Relaxed structures from a DFT study of an adatom of Se on free-standing monolayer GaSe

They can include metastable forms and reference structures, such as a clean host or a free molecule. Learned potentials proposed many of the starting structures, and made any amorphous part.

A slab (Ga72Se73, charge +2), relaxed in rev-vdW-DF2:
145
Lattice="22.7553 0 0 -11.3777 19.7067 0 0 0 21" pbc="T T F"
Se -7.502 15.233 7.091
Se 11.336 15.252 7.109
Se -9.351 18.549 7.089
Se -5.556 18.59 7.071
Se 3.799 2.295 7.188
Se 13.286 11.996 7.239
Se -3.74 15.295 7.218
Se 7.617 2.209 7.257
Se 11.413 2.193 7.298
Se 5.704 5.503 7.284
Se 9.5 5.479 7.284
Se 13.298 5.461 7.32
Se -3.765 8.706 7.335
Se 0.003 8.721 7.348
Se 11.385 8.74 7.279
Se 15.192 8.722 7.3
Se 3.788 8.759 7.303
Se 7.587 8.756 7.283
Se -5.655 11.985 7.256
Se -1.872 12.01 7.291
Se 1.902 12.031 7.31
Se 5.678 12.033 7.295
Se 9.463 12.018 7.276
Se 0.033 15.317 7.287
Se 3.811 15.335 7.341
Se 7.546 15.312 7.265
Se -1.836 18.613 7.256
Se 1.938 18.615 7.328
Se 15.212 2.183 7.386
Se 19.01 2.182 7.446
Se 17.093 5.442 7.378
Se 1.888 5.466 7.362
Se 5.738 18.618 7.382
Se -1.864 5.382 7.458
Se 0.048 2.096 7.645
Se 9.573 18.613 7.696
Ga 3.971 0.039 8.163
Ga 13.323 16.282 8.154
Ga -5.656 16.413 8.306
Ga 7.633 -0.001 8.391
Ga 5.726 3.31 8.427
Ga -7.557 13.091 8.387
Ga -3.775 13.115 8.435
Ga 11.39 13.093 8.395
Ga 9.491 16.238 8.429
Ga -1.872 16.418 8.434
Ga 11.403 0.009 8.481
Ga 9.512 3.296 8.462
Ga 13.281 3.288 8.518
Ga 3.818 6.586 8.491
Ga 7.61 6.576 8.471
Ga 11.391 6.562 8.481
Ga 15.175 6.557 8.519
Ga -1.888 9.841 8.512
Ga 1.901 9.848 8.505
Ga 5.696 9.842 8.477
Ga 9.488 9.826 8.463
Ga 13.284 9.817 8.456
Ga 17.082 9.819 8.483
Ga 0.006 13.13 8.481
Ga 3.792 13.124 8.495
Ga 7.571 13.113 8.465
Ga 1.897 16.422 8.503
Ga 5.697 16.412 8.531
Ga -11.061 19.54 8.496
Ga 1.999 3.325 8.573
Ga 17.072 3.288 8.596
Ga 0.016 6.568 8.577
Ga 18.969 6.551 8.564
Ga 3.797 19.702 8.553
Ga 18.894 0.044 8.651
Ga 20.842 3.252 8.717
Ga 3.962 0.174 10.607
Ga 13.2 16.222 10.607
Ga -5.714 16.445 10.767
Se -9.893 18.916 10.782
Ga 7.559 0.006 10.859
Ga 11.336 0.011 10.939
Ga 5.73 3.319 10.896
Ga 9.494 3.295 10.92
Ga 3.831 6.616 10.949
Ga 7.609 6.577 10.931
Ga 11.379 6.571 10.942
Ga 9.489 9.833 10.921
Ga 13.273 9.84 10.915
Ga 5.698 9.851 10.936
Ga 17.048 9.874 10.942
Ga -0.016 13.145 10.94
Ga 7.558 13.099 10.933
Ga 11.382 13.098 10.867
Ga -3.807 13.151 10.892
Ga 15.154 13.154 10.852
Ga 9.446 16.106 10.866
Ga -1.917 16.428 10.892
Ga 15.088 -0.001 11.017
Ga 13.249 3.297 10.977
Ga 1.994 3.382 11.028
Ga 0.008 6.605 11.032
Ga 15.151 6.584 10.978
Ga 18.931 6.613 11.021
Ga -1.907 9.875 10.971
Ga 1.897 9.866 10.965
Ga 3.779 13.127 10.952
Ga 1.863 16.422 10.961
Ga 5.668 16.411 10.995
Ga 18.649 0.138 11.098
Ga 17.021 3.323 11.063
Ga 20.772 3.334 11.169
Se 9.381 18.575 11.626
Se -7.658 15.433 11.96
Se -3.866 15.368 12.026
Se -5.806 18.618 11.976
Se 3.841 2.133 12.093
Se 7.581 2.176 12.068
Se 11.351 2.189 12.137
Se 5.708 5.474 12.113
Se 9.483 5.472 12.12
Se 3.81 8.784 12.142
Se 7.595 8.762 12.119
Se 11.382 8.767 12.116
Se 15.158 8.785 12.134
Se 5.684 12.031 12.131
Se 9.496 12.048 12.082
Se -5.725 12.099 12.078
Se -1.928 12.079 12.12
Se 1.88 12.057 12.138
Se 13.279 12.061 12.059
Se -0.047 15.335 12.118
Se 3.768 15.317 12.144
Se 11.431 15.337 12.073
Se -1.965 18.613 12.08
Se 15.124 2.192 12.195
Se 13.258 5.485 12.154
Se 17.038 5.515 12.209
Se -1.92 5.554 12.246
Se 1.956 5.551 12.196
Se -3.817 8.813 12.165
Se -0.004 8.799 12.176
Se 7.566 15.278 12.183
Se 1.817 18.604 12.162
Se 5.564 18.572 12.269
Se 18.895 2.222 12.363
Ga 0.087 0.228 12.491
Se 0.065 2.592 12.49
Se 10.153 18.615 13.929

A slab (Ga72Se73, charge +1, net moment 1 μB), relaxed in rev-vdW-DF2:
145
Lattice="22.7553 0 0 -11.3777 19.7067 0 0 0 21" pbc="T T F"
Se 0.008 2.215 7.1
Se 3.798 2.192 7.137
Se 7.587 2.191 7.134
Se 11.376 2.191 7.134
Se 15.165 2.192 7.139
Se 18.955 2.214 7.104
Se 1.904 5.479 7.143
Se 5.692 5.476 7.134
Se 9.481 5.475 7.138
Se 13.271 5.476 7.135
Se 17.059 5.478 7.145
Se -3.794 8.762 7.141
Se 0.001 8.762 7.141
Se 3.794 8.76 7.134
Se 7.585 8.757 7.138
Se 11.378 8.757 7.139
Se 15.169 8.76 7.135
Se -5.689 12.042 7.137
Se -1.897 12.043 7.139
Se 1.896 12.042 7.137
Se 5.687 12.039 7.141
Se 9.481 12.04 7.149
Se 13.275 12.039 7.143
Se -7.583 15.325 7.146
Se -3.792 15.325 7.139
Se -0.001 15.325 7.138
Se 3.79 15.325 7.143
Se 7.566 15.312 7.11
Se 11.396 15.312 7.112
Se -9.454 18.604 7.099
Se -5.68 18.612 7.133
Se -1.896 18.611 7.135
Se 1.887 18.612 7.132
Se 5.662 18.603 7.101
Se -1.897 5.475 7.156
Se 9.482 18.617 7.17
Ga 0.05 0.026 8.242
Ga 18.914 0.024 8.243
Ga 9.481 16.381 8.24
Ga 3.809 0.001 8.307
Ga 7.592 0.004 8.315
Ga 11.371 0.004 8.315
Ga 15.152 0 8.309
Ga 1.907 3.291 8.311
Ga 5.699 3.29 8.316
Ga 9.481 3.286 8.316
Ga 13.264 3.29 8.317
Ga 17.055 3.291 8.314
Ga 20.86 3.277 8.301
Ga 0.009 6.577 8.317
Ga 3.805 6.576 8.318
Ga 7.587 6.568 8.318
Ga 11.375 6.568 8.318
Ga 15.157 6.576 8.319
Ga 18.954 6.577 8.318
Ga 5.689 9.846 8.319
Ga 9.481 9.842 8.321
Ga 13.273 9.845 8.32
Ga -1.897 9.857 8.319
Ga 1.901 9.855 8.319
Ga 17.061 9.854 8.32
Ga -7.581 13.13 8.321
Ga -3.793 13.136 8.319
Ga 0 13.136 8.319
Ga 3.789 13.131 8.319
Ga 7.579 13.126 8.317
Ga 11.382 13.126 8.319
Ga -9.478 16.425 8.304
Ga -5.681 16.425 8.316
Ga -1.896 16.424 8.317
Ga 1.889 16.424 8.315
Ga 5.684 16.424 8.303
Ga 0.201 0.095 10.693
Ga 18.76 0.094 10.696
Ga 9.48 16.191 10.696
Ga 3.822 0.003 10.77
Ga 7.594 0.005 10.774
Ga 11.369 0.005 10.774
Ga 15.14 0.002 10.771
Ga 1.916 3.3 10.775
Ga 5.7 3.29 10.774
Ga 9.482 3.286 10.776
Ga 13.262 3.29 10.775
Ga 17.047 3.299 10.778
Ga 20.859 3.274 10.763
Ga 0.008 6.574 10.776
Ga 3.806 6.576 10.776
Ga 7.587 6.567 10.777
Ga 11.375 6.567 10.778
Ga 15.156 6.576 10.777
Ga 18.955 6.574 10.777
Ga 5.688 9.844 10.777
Ga 9.481 9.841 10.779
Ga 13.274 9.844 10.779
Ga -1.897 9.857 10.778
Ga 1.901 9.854 10.778
Ga 17.062 9.854 10.779
Ga -7.581 13.131 10.778
Ga -3.792 13.136 10.778
Ga 0 13.136 10.777
Ga 3.788 13.132 10.777
Ga 7.575 13.114 10.78
Ga 11.387 13.114 10.782
Ga -9.476 16.424 10.766
Ga -5.682 16.424 10.774
Ga -1.896 16.423 10.776
Ga 1.89 16.423 10.774
Ga 5.683 16.424 10.765
Se 9.483 18.627 11.584
Se -1.896 5.462 11.935
Se -7.59 15.33 11.948
Se 3.797 15.33 11.947
Se 0.009 2.194 11.962
Se 3.8 2.189 11.951
Se 7.587 2.19 11.957
Se 11.375 2.19 11.958
Se 15.163 2.189 11.952
Se 18.954 2.194 11.964
Se 1.904 5.479 11.953
Se 5.692 5.474 11.96
Se 9.481 5.473 11.957
Se 13.27 5.474 11.961
Se 17.058 5.48 11.953
Se -3.793 8.759 11.956
Se 0 8.759 11.955
Se 3.793 8.759 11.963
Se 7.584 8.756 11.96
Se 11.378 8.756 11.961
Se 15.169 8.759 11.965
Se -5.688 12.043 11.962
Se -1.896 12.043 11.959
Se 1.896 12.043 11.961
Se 5.684 12.036 11.96
Se 9.481 12.038 11.956
Se 13.279 12.036 11.961
Se -3.793 15.327 11.955
Se 0 15.327 11.956
Se 7.574 15.318 11.972
Se 11.387 15.319 11.972
Se -9.458 18.61 11.97
Se -5.679 18.613 11.956
Se -1.896 18.612 11.957
Se 1.886 18.612 11.956
Se 5.665 18.609 11.972
Se 9.475 18.564 13.901

A slab (Ga72Se73), relaxed in rev-vdW-DF2:
145
Lattice="22.7553 0 0 -11.3777 19.7067 0 0 0 21" pbc="T T F"
Se 0.002 2.208 7.052
Se 3.792 2.189 7.081
Se 7.586 2.189 7.075
Se 11.377 2.189 7.076
Se 15.171 2.189 7.084
Se 18.962 2.207 7.055
Se -1.896 5.471 7.088
Se 1.898 5.477 7.076
Se 5.689 5.475 7.075
Se 9.481 5.474 7.076
Se 13.274 5.474 7.076
Se 17.065 5.477 7.078
Se -3.792 8.759 7.079
Se -0.001 8.759 7.079
Se 3.792 8.759 7.077
Se 7.585 8.758 7.075
Se 11.378 8.758 7.075
Se 15.171 8.759 7.078
Se -5.688 12.043 7.078
Se -1.896 12.043 7.08
Se 1.896 12.043 7.079
Se 5.687 12.04 7.076
Se 9.481 12.043 7.081
Se 13.276 12.04 7.076
Se -7.588 15.329 7.088
Se -3.793 15.327 7.078
Se 0 15.327 7.079
Se 3.795 15.329 7.089
Se 7.57 15.317 7.052
Se 11.393 15.317 7.052
Se -9.465 18.604 7.052
Se -5.685 18.611 7.075
Se -1.896 18.611 7.078
Se 1.893 18.612 7.078
Se 5.673 18.604 7.055
Se 9.483 18.611 7.115
Ga 0.036 0.021 8.222
Ga 18.93 0.019 8.223
Ga 9.482 16.38 8.222
Ga 7.586 0.001 8.256
Ga 11.376 0.001 8.257
Ga 1.895 3.289 8.256
Ga 5.691 3.286 8.255
Ga 9.481 3.285 8.255
Ga 13.271 3.286 8.257
Ga 17.068 3.289 8.259
Ga 20.861 3.276 8.259
Ga -3.795 6.571 8.26
Ga 0.003 6.57 8.259
Ga 3.794 6.57 8.256
Ga 7.585 6.569 8.255
Ga 11.377 6.569 8.255
Ga 15.168 6.57 8.257
Ga -5.689 9.854 8.258
Ga -1.896 9.854 8.259
Ga 1.896 9.854 8.258
Ga 5.689 9.851 8.256
Ga 9.481 9.85 8.255
Ga 13.274 9.852 8.256
Ga -7.585 13.135 8.259
Ga -3.793 13.138 8.259
Ga 0 13.138 8.259
Ga 3.792 13.135 8.259
Ga 7.58 13.136 8.256
Ga 11.382 13.137 8.255
Ga -5.686 16.424 8.259
Ga -1.897 16.422 8.258
Ga 1.893 16.423 8.26
Ga 5.697 16.425 8.259
Ga 13.267 16.426 8.258
Ga -7.582 19.703 8.255
Ga 3.789 19.703 8.259
Ga 7.585 0.001 10.714
Ga 11.375 0.001 10.715
Ga 0.122 0.071 10.68
Ga 18.841 0.07 10.68
Ga 1.891 3.288 10.717
Ga 5.69 3.286 10.712
Ga 9.481 3.285 10.713
Ga 13.271 3.286 10.714
Ga 17.071 3.288 10.72
Ga 20.859 3.268 10.723
Ga -3.795 6.569 10.717
Ga 0.001 6.569 10.716
Ga 3.794 6.57 10.714
Ga 7.585 6.569 10.713
Ga 11.377 6.569 10.713
Ga 15.168 6.57 10.715
Ga -5.689 9.854 10.716
Ga -1.897 9.853 10.717
Ga 1.896 9.853 10.716
Ga 5.689 9.851 10.714
Ga 9.481 9.852 10.712
Ga 13.273 9.852 10.714
Ga -7.587 13.137 10.716
Ga -3.793 13.138 10.717
Ga 0 13.138 10.717
Ga 3.793 13.136 10.717
Ga 7.579 13.141 10.717
Ga 11.382 13.142 10.716
Ga 9.481 16.281 10.68
Ga -5.689 16.424 10.716
Ga -1.897 16.422 10.716
Ga 1.895 16.424 10.717
Ga 5.703 16.43 10.723
Ga 13.259 16.431 10.723
Ga -7.586 19.701 10.716
Ga 3.792 19.701 10.72
Se 9.482 18.612 11.658
Se 0.006 2.199 11.926
Se 3.792 2.19 11.886
Se 7.585 2.191 11.893
Se 11.376 2.191 11.894
Se 15.169 2.19 11.889
Se 18.957 2.198 11.927
Se -1.897 5.467 11.888
Se 1.899 5.477 11.895
Se 5.689 5.474 11.893
Se 9.481 5.474 11.892
Se 13.272 5.475 11.894
Se 17.063 5.477 11.896
Se -3.793 8.759 11.896
Se -0.001 8.758 11.896
Se 3.793 8.758 11.894
Se 7.585 8.758 11.893
Se 11.377 8.758 11.893
Se 15.169 8.759 11.894
Se -5.69 12.044 11.896
Se -1.897 12.043 11.895
Se 1.896 12.044 11.896
Se 5.688 12.039 11.895
Se 9.481 12.043 11.886
Se 13.273 12.041 11.894
Se -7.592 15.331 11.888
Se -3.794 15.328 11.896
Se 0 15.327 11.896
Se 3.798 15.331 11.888
Se 7.58 15.318 11.927
Se 11.382 15.318 11.927
Se -9.471 18.613 11.926
Se -5.687 18.613 11.894
Se -1.898 18.612 11.894
Se 1.892 18.613 11.896
Se 5.678 18.613 11.927
Se 9.481 18.612 13.948

A slab (Ga72Se73, charge -1, net moment 1 μB), relaxed in rev-vdW-DF2:
145
Lattice="22.7553 0 0 -11.3777 19.7067 0 0 0 21" pbc="T T F"
Se 0.005 2.138 6.705
Se 3.784 2.185 6.709
Se 7.583 2.193 6.688
Se 11.381 2.191 6.689
Se 15.181 2.192 6.696
Se 18.982 2.192 6.714
Se -1.897 5.464 6.721
Se 1.9 5.473 6.703
Se 5.691 5.471 6.688
Se 9.485 5.476 6.688
Se 13.278 5.476 6.692
Se 17.071 5.47 6.697
Se -3.791 8.759 6.692
Se -0.001 8.759 6.69
Se 3.793 8.761 6.683
Se 7.588 8.761 6.69
Se 11.381 8.761 6.692
Se 15.173 8.76 6.698
Se -5.688 12.044 6.692
Se -1.897 12.043 6.693
Se 1.895 12.042 6.69
Se 5.687 12.041 6.683
Se 13.272 12.049 6.697
Se 9.489 12.051 6.696
Se -7.594 15.332 6.721
Se -3.792 15.327 6.69
Se -0.001 15.327 6.69
Se 3.789 15.325 6.688
Se 7.581 15.32 6.694
Se 11.389 15.343 6.714
Se -9.524 18.642 6.705
Se -5.687 18.616 6.704
Se -1.894 18.611 6.683
Se 1.893 18.612 6.683
Se 5.681 18.611 6.694
Se 9.536 18.643 6.739
Ga 9.477 16.481 7.836
Ga 7.633 19.673 7.836
Ga 7.584 0 7.864
Ga -1.818 3.239 7.868
Ga 1.835 3.25 7.85
Ga 5.673 3.275 7.868
Ga 9.478 3.283 7.864
Ga 13.282 3.283 7.868
Ga 17.09 3.276 7.879
Ga -3.787 6.567 7.875
Ga 0.004 6.564 7.873
Ga 3.792 6.568 7.864
Ga 7.582 6.567 7.864
Ga 11.38 6.571 7.867
Ga 15.178 6.566 7.872
Ga 1.896 9.849 7.866
Ga -5.682 9.857 7.871
Ga -1.894 9.85 7.871
Ga 5.686 9.854 7.863
Ga 9.484 9.861 7.868
Ga 13.276 9.862 7.872
Ga -7.584 13.144 7.876
Ga -3.794 13.141 7.871
Ga 0 13.138 7.868
Ga 3.794 13.137 7.865
Ga 7.583 13.139 7.867
Ga 11.382 13.163 7.879
Ga -5.69 16.428 7.873
Ga -1.9 16.424 7.866
Ga 1.897 16.424 7.865
Ga 5.691 16.423 7.865
Ga -9.482 16.513 7.868
Ga -7.646 19.672 7.851
Ga -0.001 19.704 7.863
Ga 3.793 19.704 7.867
Ga 0.023 0.013 8.496
Ga 3.775 0.014 10.315
Ga 7.594 0.001 10.317
Ga 18.936 0.03 10.302
Ga 20.875 3.245 10.338
Ga 1.899 3.263 10.315
Ga 5.69 3.285 10.325
Ga 9.481 3.284 10.322
Ga 13.28 3.284 10.325
Ga 17.078 3.283 10.336
Ga -3.79 6.572 10.329
Ga 0.005 6.565 10.329
Ga 3.798 6.576 10.317
Ga 7.585 6.569 10.322
Ga 11.38 6.57 10.324
Ga 15.176 6.568 10.329
Ga 1.896 9.85 10.325
Ga -5.682 9.858 10.329
Ga -1.893 9.851 10.329
Ga 5.685 9.853 10.321
Ga 9.484 9.858 10.325
Ga 13.276 9.859 10.329
Ga -7.582 13.139 10.329
Ga -3.793 13.142 10.329
Ga 0 13.138 10.325
Ga 3.793 13.137 10.323
Ga 7.576 13.129 10.322
Ga 11.382 13.149 10.337
Ga -5.69 16.429 10.329
Ga -1.899 16.424 10.325
Ga 1.896 16.423 10.323
Ga 5.691 16.423 10.323
Ga 9.494 16.383 10.301
Ga 13.247 16.456 10.338
Ga -0.002 19.703 10.32
Ga 3.78 19.703 10.321
Se 3.804 2.197 11.512
Se 7.593 2.192 11.502
Se 11.38 2.189 11.497
Se 15.169 2.188 11.504
Se 18.959 2.188 11.532
Se -1.902 5.477 11.494
Se 1.917 5.485 11.489
Se 5.694 5.48 11.503
Se 9.485 5.476 11.5
Se 13.275 5.475 11.504
Se 17.067 5.477 11.512
Se -3.791 8.763 11.511
Se 0.002 8.761 11.508
Se 3.796 8.763 11.503
Se 7.586 8.76 11.498
Se 11.379 8.758 11.504
Se 15.173 8.76 11.504
Se -5.684 12.042 11.511
Se -1.894 12.044 11.503
Se 1.896 12.043 11.5
Se 5.683 12.034 11.505
Se 9.48 12.042 11.505
Se 13.277 12.041 11.513
Se -7.586 15.322 11.495
Se -3.789 15.329 11.508
Se 0 15.327 11.5
Se 3.789 15.325 11.5
Se 7.575 15.303 11.496
Se 11.374 15.325 11.533
Se -5.67 18.625 11.489
Se -1.89 18.613 11.503
Se 1.886 18.611 11.505
Se 5.663 18.615 11.496
Se 9.294 18.503 11.582
Se 0.03 2.432 11.732
Se -9.257 18.517 11.732
Ga 0.009 0.005 12.127
Se 10.659 19.292 14.317

A slab (Ga72Se73, charge -2), relaxed in rev-vdW-DF2:
145
Lattice="22.7553 0 0 -11.3777 19.7067 0 0 0 21" pbc="T T F"
Se 18.985 2.262 6.754
Se 5.637 18.557 6.753
Se 3.768 2.191 6.89
Se 7.57 2.189 6.874
Se 11.372 2.189 6.854
Se 15.183 2.182 6.851
Se -1.885 5.472 6.892
Se 1.885 5.458 6.903
Se 5.678 5.474 6.884
Se 9.473 5.479 6.866
Se 13.272 5.479 6.854
Se 17.061 5.492 6.862
Se -3.792 8.767 6.874
Se 0.001 8.76 6.888
Se 3.789 8.761 6.893
Se 7.579 8.768 6.884
Se 11.371 8.772 6.874
Se 15.164 8.775 6.864
Se -1.901 12.046 6.884
Se 1.896 12.042 6.888
Se -5.698 12.055 6.886
Se 5.697 12.061 6.904
Se 9.468 12.063 6.89
Se 13.271 12.063 6.878
Se -7.618 15.346 6.94
Se -3.808 15.33 6.886
Se -0.007 15.323 6.874
Se 3.8 15.319 6.893
Se -5.708 18.605 6.878
Se -1.913 18.609 6.864
Se 1.878 18.607 6.862
Se -0.015 2.128 6.998
Se 7.631 15.372 6.999
Se 11.36 15.369 6.983
Se -9.526 18.606 6.983
Se 9.447 18.632 7.005
Ga 9.48 3.281 8.037
Ga 13.292 3.274 8.021
Ga 17.12 3.266 8.01
Ga -3.791 6.565 8.047
Ga 11.38 6.572 8.037
Ga 15.173 6.577 8.037
Ga 13.272 9.875 8.048
Ga 1.9 16.423 8.047
Ga -3.812 19.698 8.048
Ga -0.006 19.701 8.037
Ga 3.836 19.67 8.01
Ga 1.874 3.264 8.107
Ga 5.666 3.275 8.058
Ga 20.814 3.263 8.081
Ga -0.008 6.566 8.075
Ga 3.778 6.563 8.067
Ga 7.578 6.573 8.051
Ga -5.693 9.858 8.05
Ga -1.9 9.854 8.059
Ga 1.89 9.857 8.067
Ga 5.687 9.869 8.067
Ga 9.478 9.878 8.058
Ga -3.8 13.142 8.062
Ga -0.002 13.141 8.059
Ga 3.791 13.147 8.075
Ga 15.158 13.147 8.081
Ga 7.592 13.168 8.107
Ga 11.371 13.154 8.087
Ga -5.703 16.428 8.081
Ga -1.903 16.423 8.05
Ga 5.685 16.472 8.081
Ga -7.603 19.704 8.087
Ga 18.798 0.095 8.153
Ga 13.251 16.435 8.186
Ga 9.501 16.508 8.266
Ga 11.313 19.647 8.266
Ga 17.138 3.228 10.475
Ga 20.817 3.248 10.549
Ga 5.668 3.274 10.516
Ga 9.485 3.279 10.494
Ga 13.298 3.271 10.477
Ga -0.009 6.562 10.531
Ga 3.779 6.565 10.525
Ga 7.58 6.572 10.508
Ga 11.384 6.568 10.494
Ga 15.181 6.567 10.493
Ga 18.96 6.559 10.506
Ga -1.901 9.852 10.517
Ga 1.89 9.857 10.525
Ga 5.686 9.867 10.525
Ga 9.481 9.877 10.516
Ga 13.275 9.87 10.505
Ga 17.064 9.852 10.509
Ga -3.798 13.141 10.52
Ga -0.001 13.143 10.517
Ga 3.794 13.149 10.531
Ga 15.161 13.141 10.54
Ga 11.365 13.198 10.539
Ga -5.696 16.429 10.54
Ga -1.896 16.425 10.509
Ga 1.903 16.43 10.506
Ga 5.7 16.477 10.549
Ga -7.643 19.687 10.539
Ga -3.806 19.697 10.505
Ga 0.007 19.698 10.493
Ga 3.877 19.673 10.475
Ga 1.874 3.261 10.562
Ga 7.594 13.169 10.562
Ga 7.917 19.515 10.625
Ga 13.251 16.436 10.656
Ga 9.518 16.571 10.766
Ga 11.267 19.601 10.766
Se 15.191 2.178 11.629
Se 3.799 2.19 11.716
Se 7.589 2.19 11.673
Se 11.387 2.191 11.66
Se 18.953 2.174 11.722
Se -1.906 5.481 11.693
Se 1.893 5.483 11.713
Se 5.69 5.474 11.687
Se 9.485 5.472 11.671
Se 13.278 5.465 11.66
Se 17.06 5.46 11.651
Se -3.798 8.757 11.684
Se -0.006 8.765 11.7
Se 3.79 8.76 11.696
Se 7.586 8.757 11.687
Se 11.38 8.755 11.673
Se 15.166 8.756 11.677
Se -5.684 12.033 11.695
Se -1.898 12.044 11.691
Se 1.888 12.045 11.7
Se 5.68 12.041 11.713
Se 9.485 12.037 11.716
Se 13.268 12.033 11.697
Se -7.552 15.308 11.739
Se -3.782 15.328 11.695
Se -0.001 15.333 11.685
Se 3.782 15.333 11.693
Se -5.683 18.623 11.697
Se -1.896 18.616 11.677
Se 1.905 18.625 11.651
Se 5.698 18.628 11.722
Se -0.017 2.213 11.75
Se 7.557 15.331 11.75
Se 11.418 15.269 11.851
Se -9.411 18.606 11.851
Se 9.765 18.448 12.447
Se 11.092 17.681 14.247
